Relaxed point defects in MgMo6Se8 (P-1)

Each is one defect in a periodic cell, named by the atoms that it adds and removes. Nearby atoms may have rearranged, and its site needn't be the most stable one. Unless it was free, the lattice is the bulk crystal's, which may come from another functional.

One Mg vacancy (Mg5Mo36Se48), relaxed in r2SCAN:
89
Lattice="-7.4822 6.9023 0.0282 1.1331 0.3038 -13.6199 -3.3131 -12.9047 -27.1443" pbc="T T T"
Se -3.938 -10.631 -38.869
Mo -7.28 -5.49 -35.743
Se -5.415 -10.066 -35.532
Se -9.381 -4.335 -34.842
Mo -6.317 -7.659 -34.483
Mo -8.549 -6.502 -33.597
Mo -7.279 -4.148 -33.401
Se -4.189 -7.519 -33.049
Mo -6.319 -6.297 -32.16
Se -4.41 -10.894 -32.032
Se -8.546 -5.184 -31.419
Mg -4.36 -8.803 -30.527
Se -5.583 -6.721 -29.603
Se -2.221 -8.058 -29.096
Mo -7.88 -5.648 -28.864
Se -5.977 -10.207 -28.705
Se -6.586 -3.408 -28.731
Se -3.117 -4.56 -28.048
Se -9.968 -4.449 -27.97
Mo -6.908 -7.803 -27.668
Mo -7.534 -1.025 -27.718
Mo -5.59 -5.429 -27.423
Mo -2.324 -6.771 -26.893
Mo -9.175 -6.633 -26.787
Mo -7.867 -4.247 -26.561
Se -4.803 -7.625 -26.271
Se -8.786 -1.875 -25.613
Mo -6.906 -6.416 -25.363
Mo -7.519 0.363 -25.426
Se -5.678 -4.128 -25.238
Se -2.34 -5.505 -24.703
Se -9.183 -5.292 -24.645
Mg -3.545 -3.409 -23.801
Se -6.795 -0.12 -22.872
Se -6.175 -6.932 -22.837
Se -2.776 -8.183 -22.265
Se -3.438 -1.317 -22.302
Mo -1.55 -5.953 -22.172
Se -0.357 -3.664 -21.981
Se -7.195 -3.566 -21.911
Se -3.682 -4.715 -21.297
Mo -8.077 -1.162 -20.885
Mo -6.179 -5.605 -20.664
Mo -6.803 1.206 -20.692
Mo -2.821 -6.929 -20.068
Mo -3.452 -0.103 -20.07
Mo -1.559 -4.554 -19.849
Se -5.942 -0.997 -19.435
Se -2.44 -2.144 -18.813
Se -9.289 -2.045 -18.75
Mo -8.09 0.216 -18.567
Se -6.821 2.423 -18.464
Se -6.182 -4.393 -18.431
Se -2.846 -5.593 -17.875
Se -3.467 1.228 -17.895
Mg -6.125 -2.299 -16.935
Mg -6.737 4.511 -16.945
Se -0.495 -0.312 -16.074
Se -7.341 -0.211 -16.031
Se -3.997 -1.559 -15.491
Mo -2.162 -6.058 -15.324
Mo -2.802 0.74 -15.344
Se -0.889 -3.802 -15.164
Se -4.895 1.939 -14.445
Mo -1.827 -1.418 -14.152
Mo -0.523 0.978 -13.879
Mo -7.368 1.077 -13.85
Mo -4.097 -0.266 -13.299
Mo -2.158 -4.683 -13.015
Mo -2.784 2.122 -13.027
Se 0.274 -1.22 -12.743
Se -6.566 -1.134 -12.704
Se -3.094 -2.292 -12.008
Se -3.716 4.531 -12.001
Mo -1.819 -0.022 -11.852
Se -7.464 2.369 -11.654
Se -4.124 1.022 -11.113
Mg -5.346 3.113 -10.208
Se -1.078 -0.502 -9.313
Se -5.222 5.196 -8.697
Mo -3.309 0.589 -8.579
Se -5.446 1.805 -7.702
Mo -2.352 -1.552 -7.324
Mo -1.08 0.81 -7.127
Mo -3.318 1.952 -6.258
Se -0.237 -1.411 -5.864
Se -4.208 4.348 -5.206
Mo -2.371 -0.191 -4.999
Se -5.78 4.968 -1.848

One Se vacancy (Mg6Mo36Se47), relaxed in r2SCAN:
89
Lattice="-7.4822 6.9023 0.0282 1.1331 0.3038 -13.6199 -3.3131 -12.9047 -27.1443" pbc="T T T"
Se -3.899 -10.644 -38.847
Mo -7.282 -5.494 -35.765
Se -5.461 -10.059 -35.53
Se -9.427 -4.288 -34.889
Mo -6.343 -7.62 -34.52
Mo -8.576 -6.47 -33.641
Mo -7.293 -4.135 -33.442
Se -4.231 -7.487 -33.067
Mo -6.345 -6.254 -32.189
Se -4.377 -10.925 -32.033
Se -8.568 -5.174 -31.448
Mg -5.508 -8.956 -30.926
Se -5.464 -6.707 -29.658
Mo -7.812 -5.639 -28.911
Se -5.928 -10.22 -28.66
Se -6.583 -3.336 -28.733
Se -3.057 -4.569 -28.088
Se -9.924 -4.432 -28.023
Mo -6.839 -7.784 -27.718
Mo -7.457 -0.974 -27.659
Mo -5.56 -5.405 -27.466
Mo -9.122 -6.649 -26.878
Mo -2.22 -6.697 -26.845
Mo -7.826 -4.273 -26.592
Se -4.701 -7.589 -26.315
Se -8.76 -1.874 -25.57
Mo -6.847 -6.43 -25.424
Se -5.646 -4.131 -25.268
Mo -7.473 0.366 -25.339
Se -2.278 -5.456 -24.658
Se -9.156 -5.384 -24.687
Mg -2.898 -10.196 -23.81
Mg -3.572 -3.401 -23.785
Se -6.175 -6.91 -22.87
Se -6.794 -0.146 -22.813
Se -2.824 -8.141 -22.253
Se -3.472 -1.319 -22.295
Mo -1.547 -5.947 -22.14
Se -7.195 -3.549 -21.954
Se -0.362 -3.678 -21.937
Se -3.689 -4.722 -21.285
Mo -8.09 -1.18 -20.846
Mo -6.187 -5.587 -20.695
Mo -6.822 1.196 -20.652
Mo -3.468 -0.117 -20.054
Mo -2.839 -6.933 -20.019
Mo -1.584 -4.58 -19.819
Se -5.961 -1.018 -19.41
Se -2.454 -2.157 -18.799
Se -9.322 -2.062 -18.713
Se -6.191 -4.374 -18.469
Mo -8.099 0.194 -18.536
Se -6.85 2.408 -18.419
Se -3.467 1.226 -17.872
Se -2.865 -5.629 -17.799
Mg -6.688 4.543 -17
Mg -6.083 -2.3 -16.93
Se -0.477 -0.331 -16.076
Se -7.335 -0.226 -16.008
Se -3.98 -1.573 -15.465
Mo -2.075 -6.005 -15.314
Mo -2.775 0.728 -15.329
Se -0.831 -3.793 -15.121
Se -4.869 1.93 -14.438
Mo -1.795 -1.422 -14.141
Mo -0.484 0.957 -13.894
Mo -7.337 1.069 -13.801
Mo -4.078 -0.271 -13.287
Mo -2.108 -4.681 -12.988
Mo -2.771 2.112 -13.028
Se 0.319 -1.225 -12.744
Se -6.532 -1.126 -12.588
Se -3.683 4.527 -12.06
Se -3.07 -2.296 -12.002
Mo -1.786 -0.044 -11.844
Se -7.426 2.335 -11.572
Se -4.086 1.022 -11.107
Mg -5.286 3.117 -10.201
Se -1.111 -0.548 -9.307
Se -5.265 5.22 -8.728
Mo -3.335 0.577 -8.573
Se -5.466 1.795 -7.69
Mo -2.382 -1.569 -7.32
Mo -1.123 0.799 -7.137
Mo -3.34 1.935 -6.251
Se -0.249 -1.413 -5.893
Se -4.31 4.349 -5.253
Mo -2.38 -0.203 -5.005
Se -5.698 4.961 -1.922
